Relaxed structures from a DFT study of interstitial Ru in Al2O3 (R-3c)

They can include metastable forms and reference structures, such as a clean host or a free molecule. Learned potentials proposed many of the starting structures, and made any amorphous part.

A periodic cell (Al76O114Ru, charge +1, net moment 1 μB), relaxed in r2SCAN:
191
Lattice="4.7594 10.9914 -4.332 7.1392 -9.6175 -4.332 -11.8986 -1.3739 -4.332" pbc="T T T"
O -0.733 -1.483 -11.924
O 1.653 0.118 -11.923
O -0.917 1.367 -11.915
Al 0 0.008 -11.083
Al -0.023 -2.727 -10.609
Al -2.381 1.366 -10.577
Al 2.375 1.387 -10.598
O -1.661 -5.386 -9.752
O 0.896 -4.137 -9.805
O 3.095 -2.814 -9.815
O 0.716 -1.229 -9.793
O 3.303 0.02 -9.762
O 0.725 1.277 -9.754
O 0.914 4.123 -9.751
O -3.835 -4.124 -9.745
O -1.651 -2.854 -9.743
O -4.027 -1.26 -9.741
O 5.486 -1.264 -9.742
O -1.464 0.007 -9.744
O -4.034 1.256 -9.736
O 5.486 1.256 -9.744
O -1.648 2.857 -9.735
O 3.106 2.863 -9.748
O -3.831 4.111 -9.716
O -1.644 5.38 -9.743
Al -4.75 -5.501 -8.902
Al -0.034 -5.511 -8.916
Al -2.383 -1.365 -8.902
Al 7.141 -1.381 -8.903
Al 2.36 -1.307 -8.945
Al -4.767 2.727 -8.9
Al 4.752 2.74 -8.901
Al 0.005 2.754 -8.903
Al -2.36 6.875 -8.909
Al 2.355 -4.058 -8.729
Al -4.757 -8.253 -8.425
Al -2.39 -4.117 -8.425
Al -4.765 -0.001 -8.414
Al -0.013 0.024 -8.432
Al 4.765 0.008 -8.426
Al 9.513 -0.006 -8.424
Al -2.366 4.108 -8.414
Al 2.377 4.129 -8.424
Al -4.753 8.264 -8.427
O 1.51 -2.468 -7.732
O -0.924 -9.617 -7.587
O -3.114 -8.358 -7.586
O -5.489 -6.764 -7.584
O -0.758 -6.773 -7.582
O 1.425 -5.612 -7.6
O -3.305 -5.494 -7.582
O -5.479 -4.232 -7.575
O -0.726 -4.242 -7.592
O 4.134 -4.196 -7.616
O -3.112 -2.633 -7.58
O 6.435 -2.631 -7.58
O -5.683 -1.375 -7.577
O 3.822 -1.365 -7.596
O 8.604 -1.376 -7.576
O -0.955 -1.339 -7.587
O -3.125 -0.102 -7.57
O 6.412 -0.116 -7.579
O 1.648 -0.043 -7.595
O -5.494 1.486 -7.574
O -0.735 1.497 -7.578
O 4.032 1.491 -7.583
O 8.792 1.47 -7.573
O -3.307 2.748 -7.57
O 6.215 2.727 -7.565
O 1.453 2.769 -7.581
O -5.496 4.003 -7.6
O -0.729 4.015 -7.573
O 4.032 4.012 -7.585
O -7.876 5.611 -7.584
O -3.098 5.609 -7.603
O 1.65 5.61 -7.58
O -5.689 6.88 -7.611
O -0.918 6.869 -7.58
O -3.102 8.137 -7.588
O 8.802 3.977 -7.534
Al -4.761 5.499 -6.881
Al -0.067 -2.711 -6.77
Al 2.4 -6.954 -6.707
Al -7.117 -6.891 -6.718
Al -2.409 -6.879 -6.742
Al 9.518 -2.753 -6.742
Al -4.757 -2.744 -6.736
Al 4.814 -2.688 -6.741
Al -7.146 1.371 -6.739
Al -2.382 1.378 -6.735
Al 2.381 1.417 -6.744
Al 7.143 1.361 -6.729
Al 0.005 5.495 -6.737
Al 4.74 5.485 -6.725
Al -2.385 9.622 -6.745
Ru 2.379 -4.122 -6.498
Al 2.377 -9.661 -6.251
Al -0.056 -5.556 -6.254
Al -4.759 -5.491 -6.253
Al -7.133 -1.371 -6.256
Al -2.404 -1.354 -6.253
Al 7.168 -1.365 -6.253
Al 2.358 -1.29 -6.288
Al -9.522 2.744 -6.259
Al -4.764 2.738 -6.257
Al 4.763 2.743 -6.25
Al -0.004 2.751 -6.254
Al -2.361 6.88 -6.27
Al 2.374 6.87 -6.258
Al 4.825 -5.533 -6.225
Al 7.14 6.866 -6.114
O 3.11 -8.201 -5.4
O 0.936 -6.879 -5.399
O 5.713 -6.905 -5.409
O -1.677 -5.613 -5.415
O 7.87 -5.611 -5.415
O -8.783 -4.003 -5.395
O -4.033 -4.007 -5.413
O 0.625 -4.048 -5.379
O 5.484 -4.002 -5.403
O -6.215 -2.748 -5.417
O -1.479 -2.733 -5.422
O 3.333 -2.632 -5.395
O -8.786 -1.486 -5.421
O -4.04 -1.481 -5.411
O 0.725 -1.494 -5.427
O 5.517 -1.471 -5.413
O -6.411 0.112 -5.413
O -1.655 0.118 -5.413
O 3.113 0.139 -5.421
O -8.596 1.374 -5.418
O -3.842 1.382 -5.401
O 0.92 1.381 -5.414
O 5.682 1.373 -5.408
O -6.414 2.639 -5.415
O -1.653 2.637 -5.41
O 3.109 2.648 -5.419
O 0.726 4.233 -5.412
O 5.48 4.228 -5.407
O -4.021 4.251 -5.448
O -1.461 5.497 -5.415
O 3.297 5.496 -5.415
O 0.728 6.755 -5.415
O 5.477 6.756 -5.392
O 3.108 8.35 -5.422
O 0.925 9.596 -5.414
O 3.248 -5.777 -5.264
Al 4.771 -8.268 -4.563
Al -2.388 -4.117 -4.574
Al -9.514 0.001 -4.581
Al -4.763 -0.001 -4.568
Al -0.002 0.005 -4.578
Al 4.761 0.008 -4.572
Al -2.362 4.111 -4.572
Al 2.375 4.12 -4.574
Al 4.745 8.257 -4.581
Al 2.403 -4.185 -4.266
Al 2.398 -6.937 -4.05
Al -4.756 -2.747 -4.089
Al -0.019 -2.737 -4.091
Al 4.792 -2.733 -4.079
Al -7.141 1.366 -4.091
Al -2.379 1.368 -4.085
Al 2.382 1.374 -4.095
Al 0.007 5.491 -4.09
Al 4.738 5.49 -4.086
O -3.107 -2.86 -3.251
O -0.728 -1.263 -3.254
O 1.461 -0.009 -3.262
O -0.726 1.256 -3.25
O 1.659 2.855 -3.252
O 1.664 -5.429 -3.18
O -0.919 -4.123 -3.248
O 3.863 -4.107 -3.19
O 1.64 -2.877 -3.215
O -5.49 -1.274 -3.244
O 4.033 -1.265 -3.248
O -3.301 -0.007 -3.249
O -5.494 1.234 -3.242
O 4.03 1.261 -3.25
O -3.106 2.868 -3.236
O -0.902 4.106 -3.241
O 3.834 4.121 -3.246
O 1.652 5.381 -3.25
Al -2.377 -1.377 -2.409
Al 2.383 -1.365 -2.407
Al 0.023 2.728 -2.41
Al 0.002 -0.004 -1.928
O 0.926 -1.375 -1.093
O -1.646 -0.124 -1.085
O 0.744 1.475 -1.093

A periodic cell (Al152O228Ru, charge +3, net moment 1 μB), relaxed in r2SCAN:
381
Lattice="4.7594 8.2436 12.996 -4.7594 8.2436 -12.996 -11.8986 6.8697 8.664" pbc="T T T"
Al -4.756 8.223 -11.044
Al -7.147 9.611 -10.551
O -4.036 6.975 -9.743
O -4.032 9.505 -9.734
Al -9.525 10.991 -8.903
Al -4.77 8.247 -8.407
O -3.108 5.609 -7.58
O -3.115 8.134 -7.576
O -5.49 9.73 -7.572
O -8.065 10.993 -7.579
O -3.304 10.991 -7.571
O -10.253 12.257 -7.584
Al -7.142 9.619 -6.739
Al -2.396 6.889 -6.262
Al -9.517 10.993 -6.26
Al -4.761 10.992 -6.245
O -4.024 6.749 -5.403
O -6.405 8.354 -5.413
O -8.594 9.618 -5.419
O -3.833 9.616 -5.41
O -6.409 10.881 -5.413
O -8.791 12.481 -5.419
O -4.03 12.48 -5.411
O -10.98 13.743 -5.422
Al -2.466 4.198 -4.567
Al -4.76 8.25 -4.572
Al -11.891 12.364 -4.591
Al -7.14 12.368 -4.58
Al -2.386 12.362 -4.57
Al -4.792 5.511 -4.088
Al -7.133 9.62 -4.096
Al -2.385 9.621 -4.086
Al -14.276 13.734 -4.08
Al -9.514 13.747 -4.097
Al -4.76 13.735 -4.087
O -8.054 8.241 -3.257
O -10.246 9.506 -3.266
O -7.862 11.109 -3.26
O -10.441 12.375 -3.266
O -12.625 13.636 -3.256
O -7.867 13.632 -3.252
O -10.248 15.23 -3.252
O -3.08 5.374 -3.244
O -5.482 6.982 -3.244
O -3.298 8.24 -3.246
O -5.485 9.505 -3.248
O -3.109 11.105 -3.247
O -5.679 12.367 -3.248
O -3.107 13.631 -3.246
O -15.003 15.221 -3.233
Al -9.511 10.998 -2.456
Al -7.134 6.869 -2.414
Al -2.38 6.885 -2.39
Al -4.759 10.993 -2.409
Al -11.893 15.121 -2.413
Al -7.142 15.116 -2.411
Al -2.395 15.103 -2.39
Al -11.906 12.388 -1.953
Al -2.436 4.123 -1.869
Al -4.755 8.247 -1.924
Al -7.129 12.374 -1.934
Al -2.382 12.362 -1.92
Al -14.275 16.49 -1.892
O -4.052 4.012 -1.07
O -1.632 5.581 -1.095
O -3.83 6.859 -1.085
O -6.403 8.129 -1.087
O -1.649 8.122 -1.078
O -8.768 9.739 -1.114
O -4.029 9.728 -1.083
O -10.967 11.003 -1.135
O -6.213 10.998 -1.086
O -1.458 10.988 -1.083
O -13.568 12.268 -1.113
O -8.789 12.269 -1.092
O -4.028 12.257 -1.081
O -11.172 13.851 -1.082
O -6.409 13.856 -1.084
O -1.647 13.861 -1.086
O -13.353 15.119 -1.081
O -8.596 15.121 -1.087
O -3.831 15.12 -1.078
O -11.168 16.38 -1.084
O -1.484 2.777 -0.999
Al -7.12 9.619 -0.262
Al -14.285 13.753 -0.253
Al -9.517 13.76 -0.258
Al -4.768 5.5 -0.228
Al -2.382 9.617 -0.241
Al -4.761 13.74 -0.241
Al -7.125 6.864 0.227
Al -9.47 11.028 0.178
Al -4.753 10.995 0.24
Al -0.009 10.985 0.237
Al -11.898 15.137 0.23
Al -7.135 15.118 0.238
Al -2.39 6.872 0.255
Al -2.382 15.104 0.257
Al -0.003 2.747 0.465
O -10.342 9.552 0.913
O -12.63 11.015 0.935
O -0.933 1.36 1.13
O -3.117 2.633 1.1
O -5.494 4.237 1.087
O -0.738 4.247 1.13
O -3.302 5.492 1.084
O -5.487 6.759 1.082
O -0.737 6.755 1.084
O -7.838 8.354 1.074
O -3.112 8.353 1.083
O -5.678 9.622 1.083
O -0.925 9.613 1.081
O -7.864 10.882 1.083
O -3.108 10.877 1.083
O -10.254 12.449 1.099
O -5.485 12.477 1.083
O -0.733 12.474 1.081
O -8.065 13.738 1.076
O -3.301 13.736 1.084
O -12.833 13.774 1.079
O -10.251 14.995 1.083
O -5.487 15.001 1.082
O -0.73 15.003 1.083
O -12.628 16.604 1.086
O -7.869 16.598 1.08
O -3.108 16.594 1.087
O -10.441 17.864 1.082
Al -9.441 8.215 1.88
Al -4.758 8.243 1.924
Al -0.01 8.242 1.92
Al -7.124 12.374 1.914
Al -2.384 12.36 1.924
Al -11.911 12.458 1.892
Al -14.279 16.494 1.928
Al -9.516 16.495 1.92
Al -4.765 16.484 1.929
Al -2.405 4.124 1.955
Ru -11.902 9.633 2.07
Al -4.765 5.496 2.413
Al -0.009 5.496 2.441
Al -7.117 9.626 2.396
Al -2.387 9.616 2.406
Al -4.752 13.742 2.409
Al -0.011 13.735 2.407
Al -9.498 13.758 2.393
Al -11.9 17.86 2.407
Al -7.138 17.861 2.407
O -6.417 5.385 3.245
O -8.808 6.987 3.248
O -4.04 6.982 3.25
O 0.72 6.98 3.25
O -6.229 8.246 3.248
O -1.464 8.241 3.249
O -8.825 9.493 3.246
O -4.037 9.504 3.248
O 0.73 9.502 3.25
O -1.657 11.097 3.248
O -8.58 12.386 3.243
O -3.84 12.363 3.249
O 0.909 12.356 3.241
O -11.163 13.624 3.249
O -6.405 13.631 3.248
O -8.788 15.226 3.246
O -4.03 15.225 3.249
O -10.973 16.489 3.244
O -6.217 16.488 3.246
O -8.789 17.749 3.246
O -11.17 19.343 3.25
O -1.654 2.859 3.262
O -3.845 4.124 3.254
O 0.921 4.121 3.262
O -1.661 5.387 3.263
O -11.048 8.23 3.33
O -11.116 11.078 3.349
O -6.42 11.104 3.259
O -13.328 12.35 3.253
O -1.653 13.623 3.251
O -13.546 15.22 3.252
O -1.459 16.48 3.264
O -13.548 17.75 3.254
O -4.036 17.748 3.255
Al -0.004 2.748 4.113
Al -7.113 6.858 4.09
Al -2.392 6.868 4.095
Al -9.405 11.037 4.091
Al -4.754 10.989 4.091
Al -0.018 10.979 4.077
Al -11.9 15.149 4.09
Al -7.134 15.123 4.086
Al -2.385 15.107 4.095
Al -9.514 19.229 4.086
Al -11.89 9.629 4.333
Al -2.384 4.123 4.591
Al -9.46 8.175 4.591
Al -4.758 8.248 4.575
Al -0.022 8.23 4.563
Al -7.104 12.39 4.575
Al -2.384 12.365 4.572
Al -11.862 12.456 4.591
Al -9.513 16.49 4.57
Al -4.757 16.488 4.577
Al -11.897 20.57 4.577
O -0.732 4.01 5.423
O -7.876 5.616 5.405
O -3.116 5.61 5.419
O 1.649 5.601 5.419
O -10.466 6.868 5.427
O -5.687 6.874 5.413
O -0.929 6.867 5.417
O -7.865 8.137 5.423
O -3.111 8.134 5.413
O 1.628 8.103 5.408
O -10.379 9.656 5.403
O -5.492 9.73 5.416
O -0.719 9.729 5.416
O -12.69 10.916 5.402
O -8.082 10.974 5.416
O -3.301 10.989 5.414
O 1.487 11.002 5.427
O -10.229 12.239 5.434
O -0.723 12.249 5.411
O -5.484 12.253 5.419
O -7.865 13.846 5.414
O -3.105 13.848 5.415
O -12.63 13.854 5.425
O -10.443 15.107 5.407
O -5.68 15.112 5.412
O -0.921 15.112 5.421
O -12.629 16.373 5.415
O -7.868 16.373 5.41
O -3.108 16.375 5.417
O -10.25 17.971 5.411
O -5.489 17.974 5.411
O -12.824 19.234 5.421
O -8.067 19.237 5.409
O -10.255 20.499 5.415
Al -0.01 13.744 6.249
Al -7.138 17.862 6.242
Al -4.763 5.494 6.254
Al -0.009 5.493 6.259
Al -7.124 9.613 6.272
Al -2.385 9.615 6.254
Al -4.753 13.744 6.255
Al -9.503 13.764 6.267
Al -11.898 17.858 6.257
Al 2.37 6.846 6.733
Al -7.136 6.866 6.748
Al -2.387 6.867 6.739
Al -11.901 9.616 6.65
Al -4.756 10.993 6.741
Al -0.021 10.998 6.727
Al -11.896 15.117 6.748
Al -7.129 15.116 6.736
Al -2.379 15.118 6.74
Al -9.521 19.228 6.736
Al -9.489 11.04 6.792
O -1.457 5.5 7.583
O -8.798 6.76 7.578
O -4.036 6.763 7.579
O 0.732 6.764 7.584
O -6.42 8.36 7.584
O -1.655 8.357 7.576
O -8.629 9.615 7.568
O -3.84 9.62 7.58
O 0.931 9.627 7.578
O -6.421 10.88 7.576
O -1.651 10.88 7.579
O -8.775 12.493 7.592
O -4.029 12.475 7.581
O 0.712 12.478 7.577
O -10.974 13.733 7.58
O -6.213 13.74 7.576
O -1.458 13.739 7.583
O -8.788 15.004 7.576
O -4.025 14.999 7.574
O -11.171 16.595 7.574
O -6.408 16.6 7.571
O -8.596 17.86 7.57
O -11.171 19.119 7.577
O -6.41 19.124 7.57
O -8.789 20.719 7.576
O -10.97 21.963 7.591
O -11.184 8.317 7.664
O -11.132 10.886 7.664
Al -4.758 8.246 8.422
Al -0.029 8.226 8.421
Al -7.121 12.374 8.429
Al -2.384 12.363 8.42
Al -9.52 16.492 8.405
Al -4.755 16.485 8.401
Al -11.901 20.591 8.43
Al -9.497 8.231 8.461
Al -11.898 12.391 8.462
Al -7.13 9.624 8.917
Al -2.385 9.62 8.904
Al 2.287 9.599 8.919
Al -9.515 13.743 8.916
Al -4.749 13.738 8.898
Al -7.136 17.861 8.878
O -0.726 6.984 9.748
O -3.3 8.247 9.745
O -8.059 8.251 9.747
O -5.485 9.511 9.746
O -0.72 9.508 9.739
O -7.869 11.102 9.747
O -3.103 11.105 9.746
O -5.676 12.365 9.744
O -0.915 12.368 9.749
O -7.861 13.622 9.74
O -3.102 13.628 9.746
O -10.257 15.222 9.739
O -5.478 15.22 9.727
O -8.063 16.487 9.728
O -10.257 17.744 9.729
O -7.867 19.348 9.729
O -10.449 20.606 9.74
O 1.458 8.239 9.756
O -10.233 9.505 9.793
O 1.661 11.124 9.761
O -10.441 12.371 9.763
Al -7.133 15.108 10.542
Al -9.525 19.233 10.541
Al -9.504 11.007 10.615
Al -4.753 10.992 10.587
Al -0.025 10.988 10.602
Al -9.536 16.465 11.042
Al -4.732 16.485 11.036
Al -0.009 8.243 11.082
Al -4.756 8.25 11.068
Al -7.131 12.36 11.07
Al -2.381 12.367 11.071
O -6.403 16.349 11.847
O -1.652 8.136 11.912
O 3.12 8.161 11.901
O -8.784 9.732 11.927
O -4.03 9.732 11.911
O 0.731 9.734 11.913
O -6.214 10.994 11.914
O -1.46 10.99 11.913
O -8.784 12.252 11.916
O -4.026 12.254 11.911
O -6.397 13.843 11.907
O -1.651 13.851 11.914
O -8.602 15.086 11.878
O -3.836 15.118 11.913
O -8.809 17.978 11.854
Al -7.138 17.844 12.511
Al -9.529 13.727 12.741
Al -4.743 13.732 12.741
Al -7.133 9.625 12.757
Al -2.385 9.617 12.755
Al 2.353 9.604 12.797
Al -4.757 10.99 13.235
Al -7.136 15.054 13.178
Al -9.573 19.258 13.171
Al -9.52 10.983 13.252
Al -0.012 10.991 13.256
O -7.984 16.528 13.904
O -0.924 9.616 14.08
O -7.869 10.881 14.085
O -3.11 10.882 14.077
O -5.489 12.484 14.074
O -8.065 13.734 14.08
O -3.309 13.75 14.08
O -5.511 15.023 14.092
Al -7.14 12.353 14.913
Al -2.382 12.361 14.92
Al -9.578 16.433 14.866
Al -4.758 13.717 15.39
O -1.654 11.105 16.243
O -3.841 12.366 16.243
O -6.404 13.609 16.24
O -8.789 15.258 16.243
O -8.593 12.373 16.258
O -8.77 17.809 16.33
Al -7.162 14.998 17.088
Al -2.381 12.361 17.568
O -7.875 13.88 18.414
O -7.864 16.53 18.393
Al -4.748 13.718 19.262
Al -7.116 15.064 19.788

A periodic cell (Al152O228Ru, charge +2), relaxed in r2SCAN:
381
Lattice="4.7594 8.2436 12.996 -4.7594 8.2436 -12.996 -11.8986 6.8697 8.664" pbc="T T T"
Al -4.774 8.226 -11.06
Al -7.149 9.612 -10.581
O -4.031 6.98 -9.746
O -4.028 9.512 -9.746
Al -9.522 10.991 -8.905
Al -4.781 10.976 -8.876
Al -4.761 8.234 -8.412
O -3.109 5.604 -7.58
O -3.108 8.13 -7.579
O -5.488 9.725 -7.577
O -8.06 10.989 -7.581
O -10.247 12.255 -7.583
O -3.309 10.978 -7.546
Al -7.143 9.614 -6.736
Al -2.386 6.864 -6.253
Al -9.516 10.991 -6.257
Al -4.765 10.985 -6.228
O -4.03 6.755 -5.413
O -6.408 8.356 -5.414
O -8.595 9.619 -5.416
O -3.837 9.611 -5.404
O -6.412 10.878 -5.41
O -8.789 12.475 -5.416
O -4.03 12.475 -5.407
O -10.975 13.736 -5.416
Al -2.389 4.116 -4.581
Al -4.762 8.239 -4.569
Al -11.893 12.36 -4.576
Al -7.142 12.364 -4.571
Al -2.381 12.365 -4.557
Al -4.762 5.496 -4.091
Al -7.137 9.618 -4.088
Al -2.385 9.619 -4.078
Al -14.276 13.699 -4.087
Al -9.517 13.732 -4.091
Al -4.761 13.739 -4.078
O -3.108 5.382 -3.251
O -10.246 9.506 -3.251
O -7.868 11.102 -3.25
O -10.442 12.365 -3.251
O -7.87 13.627 -3.25
O -10.249 15.226 -3.254
O -5.485 6.981 -3.248
O -8.06 8.244 -3.249
O -3.301 8.243 -3.245
O -5.487 9.506 -3.247
O -3.109 11.104 -3.243
O -5.682 12.365 -3.248
O -12.628 13.626 -3.249
O -3.109 13.627 -3.244
O -15.01 15.207 -3.247
Al -7.133 6.875 -2.407
Al -2.388 6.873 -2.412
Al -9.517 10.992 -2.416
Al -4.761 10.993 -2.406
Al -11.889 15.098 -2.403
Al -7.138 15.108 -2.408
Al -2.402 4.124 -1.934
Al -4.761 8.249 -1.924
Al -11.899 12.36 -1.926
Al -7.138 12.365 -1.926
Al -2.382 12.365 -1.916
Al -14.272 16.439 -1.896
O -1.475 2.74 -1.084
O -4.035 4.01 -1.083
O -1.678 5.613 -1.088
O -3.844 6.873 -1.08
O -6.409 8.133 -1.085
O -1.651 8.131 -1.078
O -8.79 9.73 -1.087
O -4.029 9.73 -1.082
O -10.976 10.991 -1.088
O -6.217 10.992 -1.084
O -1.457 10.992 -1.081
O -13.55 12.251 -1.084
O -8.79 12.254 -1.089
O -4.031 12.255 -1.082
O -11.169 13.85 -1.085
O -6.412 13.851 -1.085
O -1.653 13.851 -1.081
O -13.352 15.099 -1.077
O -8.598 15.114 -1.087
O -3.839 15.113 -1.082
O -11.173 16.378 -1.087
Al -7.138 9.618 -0.254
Al -9.514 13.738 -0.253
Al -4.765 5.494 -0.242
Al -2.382 9.625 -0.241
Al -14.281 13.725 -0.235
Al -4.762 13.74 -0.244
Al -0.101 2.715 0.245
Al -7.133 6.871 0.239
Al -2.416 6.887 0.244
Al -9.518 10.992 0.225
Al -4.758 10.993 0.239
Al -0.006 10.997 0.244
Al -11.898 15.109 0.248
Al -7.137 15.118 0.238
Al -2.384 15.105 0.244
O -0.942 1.353 1.089
O -3.109 2.635 1.08
O -5.488 4.235 1.083
O -0.72 4.247 1.087
O -3.302 5.497 1.085
O -5.487 6.76 1.084
O -0.743 6.768 1.085
O -7.864 8.354 1.074
O -3.113 8.362 1.086
O -10.442 9.618 1.075
O -5.68 9.618 1.08
O -0.924 9.621 1.085
O -12.633 10.876 1.073
O -7.869 10.882 1.076
O -3.11 10.882 1.084
O -10.249 12.478 1.074
O -5.487 12.479 1.078
O -0.732 12.477 1.085
O -12.824 13.738 1.081
O -8.062 13.746 1.072
O -3.304 13.739 1.085
O -10.248 15.008 1.08
O -5.491 15.002 1.083
O -0.732 14.998 1.085
O -12.624 16.597 1.093
O -7.869 16.602 1.081
O -3.117 16.594 1.082
O -10.439 17.866 1.085
Al -2.398 4.119 1.932
Al -9.515 8.24 1.899
Al -4.76 8.245 1.923
Al -0.009 8.262 1.935
Al -11.905 12.365 1.899
Al -7.134 12.373 1.897
Al -2.383 12.366 1.925
Al -14.274 16.468 1.946
Al -9.513 16.493 1.922
Al -4.767 16.486 1.923
Al -4.762 5.497 2.408
Al -0.045 5.512 2.435
Al -11.913 9.603 2.387
Al -7.121 9.616 2.385
Al -2.383 9.623 2.409
Al -4.756 13.743 2.404
Al -0.004 13.731 2.412
Al -9.524 13.759 2.386
Al -11.893 17.862 2.433
Al -7.137 17.866 2.407
O -1.648 2.86 3.246
O -3.839 4.121 3.249
O -6.409 5.386 3.248
O -8.786 6.983 3.247
O -4.031 6.982 3.249
O 0.733 6.974 3.249
O -10.977 8.24 3.24
O -6.217 8.246 3.248
O -1.458 8.242 3.249
O -8.784 9.496 3.215
O -4.03 9.506 3.248
O -11.184 11.103 3.214
O -6.408 11.107 3.24
O -13.359 12.361 3.247
O -8.591 12.379 3.214
O -3.839 12.368 3.249
O -11.174 13.63 3.239
O -6.411 13.633 3.245
O -8.791 15.227 3.247
O -4.032 15.226 3.249
O -6.218 16.491 3.247
O -8.79 17.754 3.248
O -4.033 17.751 3.249
O 0.901 4.145 3.309
O -1.665 5.386 3.256
O 0.728 9.504 3.252
O -1.652 11.103 3.251
O 0.921 12.362 3.251
O -1.652 13.628 3.251
O -13.55 15.219 3.253
O -10.974 16.489 3.251
O -1.457 16.487 3.253
O -13.549 17.749 3.258
O -11.165 19.351 3.259
Al -9.519 10.994 3.902
Al -7.131 6.867 4.082
Al -2.388 6.874 4.098
Al -4.753 10.993 4.08
Al -0.004 10.992 4.092
Al -11.9 15.118 4.085
Al -7.138 15.124 4.08
Al -2.383 15.111 4.092
Al -9.513 19.241 4.092
Al -9.517 8.221 4.546
Al -11.922 12.375 4.546
Al -7.118 12.381 4.544
Al -2.387 4.121 4.584
Al -4.752 8.24 4.566
Al -0.008 8.247 4.582
Al -2.377 12.367 4.574
Al -9.517 16.502 4.567
Al -4.756 16.49 4.572
Al -11.898 20.606 4.585
O -0.732 4.007 5.425
O -7.867 5.61 5.412
O -3.109 5.608 5.416
O 1.644 5.618 5.45
O -10.441 6.875 5.419
O -5.682 6.872 5.415
O -0.922 6.867 5.416
O -7.872 8.14 5.415
O -3.108 8.132 5.415
O 1.646 8.131 5.417
O -10.28 9.724 5.356
O -5.475 9.728 5.408
O -0.731 9.728 5.416
O -12.813 10.991 5.415
O -8.041 10.968 5.355
O -3.301 10.993 5.415
O 1.455 10.988 5.415
O -10.237 12.285 5.355
O -5.491 12.254 5.418
O -0.729 12.252 5.416
O -12.624 13.849 5.419
O -7.872 13.846 5.414
O -3.107 13.85 5.415
O -10.446 15.128 5.409
O -5.682 15.114 5.411
O -0.921 15.109 5.418
O -12.629 16.377 5.417
O -7.868 16.377 5.414
O -3.108 16.375 5.415
O -10.248 17.976 5.417
O -5.488 17.973 5.413
O -12.821 19.236 5.42
O -8.061 19.239 5.413
O -10.247 20.5 5.418
Al -11.937 9.587 6.23
Al -7.095 9.602 6.229
Al -4.75 13.745 6.25
Al -9.525 13.788 6.228
Al -4.756 5.491 6.255
Al -0.019 5.498 6.279
Al -2.377 9.616 6.256
Al -0.002 13.735 6.257
Al -11.899 17.867 6.258
Al -7.136 17.869 6.252
Al -9.52 10.992 6.39
Al -7.131 6.851 6.729
Al -2.379 6.869 6.742
Al -4.741 10.994 6.732
Al -0.003 10.99 6.74
Al -11.909 15.129 6.735
Al -7.125 15.131 6.728
Al -2.373 15.115 6.741
Al -9.521 19.236 6.738
Al 2.376 6.874 6.765
O -1.46 5.496 7.584
O -8.782 6.733 7.576
O -4.026 6.752 7.578
O 0.724 6.759 7.591
O -6.397 8.346 7.579
O -11.179 8.37 7.578
O -1.653 8.354 7.58
O -8.606 9.537 7.552
O -3.838 9.617 7.58
O 0.919 9.615 7.581
O -11.236 10.928 7.552
O -6.419 10.866 7.577
O -1.652 10.878 7.581
O -8.716 12.51 7.552
O -4.031 12.478 7.584
O 0.727 12.474 7.58
O -10.96 13.739 7.578
O -1.457 13.737 7.581
O -6.198 13.761 7.575
O -8.788 15.02 7.579
O -4.022 15.007 7.582
O -11.169 16.601 7.581
O -6.407 16.603 7.58
O -8.593 17.869 7.577
O -11.17 19.126 7.582
O -6.407 19.124 7.579
O -8.789 20.714 7.583
O -10.976 21.984 7.586
Al -9.542 8.142 8.421
Al -4.724 8.227 8.42
Al -0.006 8.242 8.426
Al -11.976 12.435 8.42
Al -7.039 12.398 8.419
Al -2.373 12.363 8.422
Al -9.522 16.528 8.42
Al -4.755 16.496 8.42
Al -11.905 20.606 8.424
Ru -9.519 10.992 8.664
Al -7.063 9.548 8.908
Al -2.374 9.62 8.906
Al 2.366 9.611 8.9
Al -9.496 13.841 8.908
Al -4.724 13.763 8.907
Al -7.133 17.864 8.904
O -0.731 6.981 9.75
O -3.295 8.24 9.744
O 1.455 8.242 9.748
O -0.73 9.505 9.746
O -3.104 11.104 9.747
O 1.651 11.102 9.747
O -5.665 12.373 9.748
O -0.919 12.364 9.747
O -7.859 13.613 9.75
O -5.486 15.226 9.747
O -8.062 16.486 9.742
O -10.249 17.757 9.745
O -7.868 19.345 9.746
O -8.079 8.244 9.75
O -10.323 9.473 9.776
O -5.462 9.501 9.752
O -7.802 11.055 9.776
O -10.432 12.447 9.776
O -3.098 13.63 9.75
O -10.256 15.25 9.752
O -10.445 20.601 9.751
Al 2.373 6.867 10.591
Al -4.738 10.99 10.598
Al -0.006 10.988 10.587
Al -7.13 15.13 10.592
Al -9.518 19.234 10.591
Al -9.519 10.991 10.939
Al -4.752 8.24 11.076
Al -0.007 8.239 11.071
Al -7.101 12.396 11.098
Al -2.374 12.37 11.073
Al -9.52 16.494 11.076
Al -4.753 16.49 11.07
O -1.654 8.133 11.913
O 3.106 8.132 11.914
O -4.032 9.731 11.915
O 0.718 9.727 11.91
O -6.225 10.992 11.913
O -1.461 10.993 11.913
O -4.031 12.256 11.913
O -6.4 13.862 11.919
O -1.651 13.852 11.914
O -8.597 15.109 11.909
O -3.835 15.115 11.912
O -6.41 16.377 11.91
O -8.791 17.97 11.91
O -8.801 9.698 11.973
O -8.758 12.26 11.972
Al -7.14 17.865 12.743
Al -7.116 9.608 12.782
Al -2.378 9.618 12.755
Al 2.344 9.594 12.753
Al -4.746 13.746 12.76
Al -9.521 13.763 12.782
Al -4.751 10.998 13.246
Al -0.007 10.994 13.238
Al -7.136 15.116 13.243
Al -9.525 19.229 13.236
Al -9.52 10.99 13.427
O -0.923 9.62 14.079
O -7.855 10.881 14.114
O -3.107 10.884 14.08
O -5.487 12.479 14.08
O -8.061 13.743 14.088
O -3.299 13.742 14.079
O -5.486 15.001 14.077
O -7.873 16.596 14.076
Al -7.125 12.38 14.941
Al -2.377 12.367 14.921
Al -9.526 16.488 14.919
Al -4.753 13.739 15.405
O -1.651 11.106 16.244
O -3.836 12.369 16.246
O -6.405 13.631 16.248
O -8.792 15.226 16.247
O -8.791 17.748 16.244
O -8.596 12.366 16.253
Al -7.143 15.111 17.081
Al -2.376 12.365 17.568
O -7.869 13.85 18.414
O -7.878 16.365 18.405
Al -4.759 13.733 19.248
Al -7.149 15.097 19.732
